Relaxed structures: Fm-3m Li2Te(111) on I4/mmm La2O2Te(102)

7 cells of Li2Te(111) on 2 of La2O2Te(102), with [1-21] along [010]; the film is strained by +3.6% and −3.8% in the plane and +0.3% along its normal. The learned potential PET-MAD placed the film on the substrate, for up to three pairs of terminations. DFT then relaxed up to 6 Å on each side of the interface, with the rest of the substrate held and the rest of the film rigid, and the same atoms of each slab alone.

The interface (44 La, 70 Li, 44 O and 57 Te atoms), relaxed in r2SCAN+rVV10:
215
Lattice="-8.226 0 0 -4.113 -15.4434 0 0 0 50.4" pbc="T T F"
La -6.172 -1.971 6.955
La -2.059 -1.971 6.955
O -8.228 -1.03 7.337
O -4.115 -1.03 7.337
Te -8.226 -4.628 7.406
Te -4.113 -4.628 7.406
O -8.224 -8.489 7.533
O -4.111 -8.489 7.533
La -6.172 -7.511 8.055
La -2.058 -7.511 8.055
La -8.227 -10.581 8.633
La -4.114 -10.581 8.633
Te -10.289 -13.332 9.136
Te -6.176 -13.332 9.136
O -10.283 -9.546 9.193
O -6.17 -9.546 9.193
O -6.17 -1.776 9.171
O -2.057 -1.776 9.171
La -8.227 -0.706 9.712
La -4.114 -0.706 9.712
La -6.171 -3.901 10.292
La -2.058 -3.901 10.292
O -8.225 -10.548 10.934
O -4.112 -10.548 10.934
Te -8.227 -6.716 10.879
Te -4.114 -6.716 10.879
O -8.227 -2.824 10.893
O -4.114 -2.824 10.893
La -10.284 -9.551 11.594
La -6.171 -9.551 11.594
La -8.228 -12.69 11.995
La -4.115 -12.69 11.995
O -10.283 -11.636 12.632
O -6.17 -11.636 12.632
O -6.169 -3.915 12.632
O -2.057 -3.915 12.632
Te -6.17 -0.054 12.632
Te -2.057 -0.054 12.632
La -8.226 -2.903 13.268
La -4.113 -2.903 13.268
La -6.17 -6.022 13.735
La -2.056 -6.022 13.735
O -8.226 -12.732 14.372
O -4.113 -12.732 14.372
Te -8.226 -8.871 14.372
Te -4.113 -8.871 14.372
O -8.226 -5.01 14.372
O -4.113 -5.01 14.372
La -10.283 -11.72 15.009
La -6.169 -11.72 15.009
La -8.226 -14.839 15.476
La -4.113 -14.839 15.476
O -10.283 -13.827 16.113
O -6.169 -13.827 16.113
O -6.169 -6.105 16.113
O -2.056 -6.105 16.113
Te -6.17 -2.245 16.113
Te -2.057 -2.245 16.113
La -8.226 -5.094 16.749
La -4.113 -5.094 16.749
La -10.283 -8.213 17.216
La -6.17 -8.213 17.216
O -8.226 -14.923 17.853
O -4.113 -14.923 17.853
Te -8.226 -11.062 17.853
Te -4.113 -11.062 17.853
O -8.226 -7.201 17.853
O -4.113 -7.201 17.853
La -10.283 -13.911 18.49
La -6.169 -13.911 18.49
La -8.226 -1.586 18.957
La -4.113 -1.586 18.957
O -10.283 -8.296 19.593
O -6.169 -8.296 19.593
Te -6.17 -4.436 19.593
Te -2.057 -4.436 19.593
O -6.17 -0.575 19.593
O -2.057 -0.575 19.593
La -8.229 -7.276 20.247
La -4.107 -7.264 20.228
La -10.271 -10.395 20.738
La -6.178 -10.4 20.725
O -8.219 -1.673 21.297
O -4.117 -1.689 21.293
Te -8.226 -13.191 21.386
Te -4.113 -13.159 21.352
O -8.224 -9.389 21.397
O -4.111 -9.376 21.373
La -2.066 -0.623 21.933
La -6.159 -0.645 21.962
La -8.208 -3.784 22.391
La -4.115 -3.802 22.448
O -2.048 -2.776 22.941
O -6.166 -2.779 23.034
O -6.179 -10.446 23.15
Te -2.023 -6.636 23.092
O -10.27 -10.436 23.183
Te -6.178 -6.655 23.24
La -4.118 -9.357 23.685
La -8.212 -9.453 23.768
La -10.305 -12.511 24.321
La -6.139 -12.536 24.283
Te -4.111 -15.379 24.591
Te -4.138 -0.042 24.648
O -4.075 -3.771 24.827
O -8.241 -3.736 24.786
O -8.213 -11.626 24.886
O -4.133 -11.423 24.866
Li -8.165 -5.553 25.217
La -2.012 -2.636 25.231
La -6.154 -2.771 25.377
Li -4.09 -5.512 25.617
Li -4.091 -10.703 26.586
Li -8.062 -11.835 26.791
Li -3.847 -14.4 27.14
Te -2.311 -7.591 27.322
Li -3.911 -0.667 27.369
Li -7.859 -7.544 27.55
Te -6.439 -9.746 27.573
Te -6.481 -5.303 27.651
Te -6.477 -13.972 27.91
Te -10.577 -12.146 27.869
Te -6.524 -0.981 28.172
Te -2.669 -3.025 28.251
Li -4.898 -7.503 28.485
Li -9.363 -9.802 28.647
Li -9.264 -5.163 28.627
Li -5.08 -11.92 28.917
Li -1.005 -0.952 28.922
Li -9.165 -14.166 28.951
Li -5.238 -3.197 29.008
Li -2.374 -7.512 30.447
Li -6.494 -9.697 30.527
Li -6.517 -5.363 30.582
Li -6.473 -14.096 30.696
Li -10.593 -11.96 30.698
Li -2.413 -3.101 30.893
Li -6.488 -0.925 30.855
Te -9.187 -9.712 31.499
Te -5.05 -7.528 31.475
Te -9.19 -5.35 31.541
Te -5.077 -11.894 31.636
Te -9.187 -14.13 31.682
Te -5.133 -3.158 31.726
Te -0.991 -0.874 31.691
Li -11.897 -14.139 32.561
Li -7.784 -11.933 32.561
Li -3.671 -9.727 32.561
Li -7.784 -7.521 32.561
Li -3.671 -5.314 32.561
Li -7.784 -3.108 32.561
Li -3.671 -0.902 32.561
Li -9.21 -14.139 34.425
Li -5.097 -11.933 34.425
Li -9.21 -9.726 34.425
Li -5.098 -7.52 34.425
Li -9.21 -5.314 34.425
Li -5.098 -3.108 34.425
Li -0.985 -0.902 34.425
Te -11.924 -14.139 35.37
Te -7.811 -11.933 35.37
Te -3.698 -9.727 35.37
Te -7.811 -7.521 35.37
Te -3.698 -5.315 35.37
Te -7.811 -3.108 35.37
Te -3.698 -0.902 35.37
Li -6.413 -14.139 36.315
Li -10.526 -11.933 36.315
Li -6.413 -9.727 36.315
Li -2.3 -7.521 36.315
Li -6.413 -5.314 36.315
Li -2.3 -3.108 36.315
Li -6.413 -0.902 36.315
Li -11.953 -14.139 38.178
Li -7.839 -11.933 38.178
Li -3.727 -9.726 38.178
Li -7.84 -7.52 38.178
Li -3.727 -5.314 38.178
Li -7.84 -3.108 38.178
Li -3.727 -0.902 38.178
Te -6.44 -14.139 39.124
Te -10.553 -11.933 39.124
Te -6.44 -9.727 39.124
Te -2.327 -7.521 39.124
Te -6.44 -5.315 39.124
Te -2.327 -3.108 39.124
Te -6.44 -0.902 39.124
Li -9.144 -14.141 40.068
Li -5.031 -11.934 40.068
Li -9.144 -9.728 40.068
Li -5.031 -7.522 40.068
Li -9.144 -5.316 40.068
Li -5.031 -3.11 40.068
Li -0.918 -0.903 40.068
Li -6.432 -14.137 41.902
Li -10.545 -11.931 41.902
Li -6.432 -9.725 41.902
Li -2.319 -7.519 41.902
Li -6.432 -5.312 41.902
Li -2.319 -3.106 41.902
Li -6.432 -0.9 41.902
Te -9.154 -14.141 42.88
Te -5.041 -11.934 42.88
Te -9.154 -9.728 42.88
Te -5.041 -7.522 42.88
Te -9.154 -5.316 42.88
Te -5.041 -3.11 42.88
Te -0.928 -0.903 42.88
Li -11.854 -14.139 43.553
Li -7.741 -11.933 43.553
Li -3.628 -9.727 43.553
Li -7.741 -7.521 43.553
Li -3.628 -5.314 43.553
Li -7.741 -3.108 43.553
Li -3.628 -0.902 43.553

The strained slab of Fm-3m Li2Te(111) alone (70 Li and 35 Te atoms), relaxed in r2SCAN+rVV10:
105
Lattice="-8.226 0 0 -4.113 -15.4434 0 0 0 30.24" pbc="T T F"
Li -3.772 -14.128 6.957
Li -7.884 -11.925 6.955
Li -3.77 -9.718 6.956
Li -7.885 -7.51 6.959
Li -3.773 -5.309 6.957
Li -7.885 -3.101 6.955
Li -3.772 -0.894 6.955
Te -6.47 -14.132 7.625
Te -10.583 -11.927 7.628
Te -6.47 -9.719 7.623
Te -2.358 -7.515 7.63
Te -6.473 -5.309 7.628
Te -2.358 -3.102 7.623
Te -6.47 -0.896 7.626
Li -9.192 -14.135 8.605
Li -5.081 -11.928 8.6
Li -9.188 -9.726 8.604
Li -5.088 -7.519 8.605
Li -9.195 -5.31 8.603
Li -5.083 -3.105 8.603
Li -0.969 -0.899 8.603
Li -6.488 -14.134 10.433
Li -10.603 -11.927 10.432
Li -6.49 -9.724 10.431
Li -2.373 -7.514 10.429
Li -6.491 -5.31 10.432
Li -2.383 -3.101 10.433
Li -6.49 -0.895 10.429
Te -9.189 -14.135 11.385
Te -5.076 -11.928 11.385
Te -9.189 -9.723 11.385
Te -5.077 -7.518 11.385
Te -9.189 -5.309 11.386
Te -5.077 -3.103 11.385
Te -0.962 -0.897 11.385
Li -11.883 -14.135 12.294
Li -7.77 -11.929 12.294
Li -3.657 -9.723 12.294
Li -7.77 -7.517 12.294
Li -3.657 -5.311 12.294
Li -7.77 -3.104 12.294
Li -3.657 -0.898 12.294
Li -9.197 -14.135 14.158
Li -5.084 -11.929 14.158
Li -9.197 -9.723 14.158
Li -5.084 -7.516 14.158
Li -9.197 -5.31 14.158
Li -5.084 -3.104 14.158
Li -0.971 -0.898 14.158
Te -11.91 -14.136 15.103
Te -7.797 -11.929 15.103
Te -3.684 -9.723 15.103
Te -7.797 -7.517 15.103
Te -3.684 -5.311 15.103
Te -7.797 -3.105 15.103
Te -3.684 -0.898 15.103
Li -6.399 -14.135 16.047
Li -10.512 -11.929 16.047
Li -6.399 -9.723 16.047
Li -2.286 -7.517 16.047
Li -6.399 -5.311 16.047
Li -2.286 -3.104 16.047
Li -6.399 -0.898 16.047
Li -11.939 -14.135 17.911
Li -7.826 -11.929 17.911
Li -3.713 -9.723 17.911
Li -7.826 -7.516 17.911
Li -3.713 -5.31 17.911
Li -7.826 -3.104 17.911
Li -3.713 -0.898 17.911
Te -6.426 -14.136 18.856
Te -10.539 -11.929 18.856
Te -6.426 -9.723 18.856
Te -2.313 -7.517 18.856
Te -6.426 -5.311 18.856
Te -2.313 -3.105 18.856
Te -6.426 -0.898 18.856
Li -9.13 -14.137 19.801
Li -5.018 -11.931 19.801
Li -9.13 -9.724 19.801
Li -5.018 -7.518 19.801
Li -9.13 -5.312 19.801
Li -5.017 -3.106 19.801
Li -0.904 -0.9 19.801
Li -6.418 -14.133 21.635
Li -10.531 -11.927 21.635
Li -6.418 -9.721 21.635
Li -2.305 -7.515 21.635
Li -6.418 -5.309 21.635
Li -2.305 -3.102 21.635
Li -6.418 -0.896 21.635
Te -9.14 -14.137 22.613
Te -5.027 -11.931 22.613
Te -9.14 -9.725 22.613
Te -5.027 -7.518 22.613
Te -9.14 -5.312 22.613
Te -5.027 -3.106 22.613
Te -0.914 -0.9 22.613
Li -11.84 -14.135 23.285
Li -7.727 -11.929 23.285
Li -3.614 -9.723 23.285
Li -7.727 -7.517 23.285
Li -3.614 -5.311 23.285
Li -7.727 -3.104 23.285
Li -3.614 -0.898 23.285
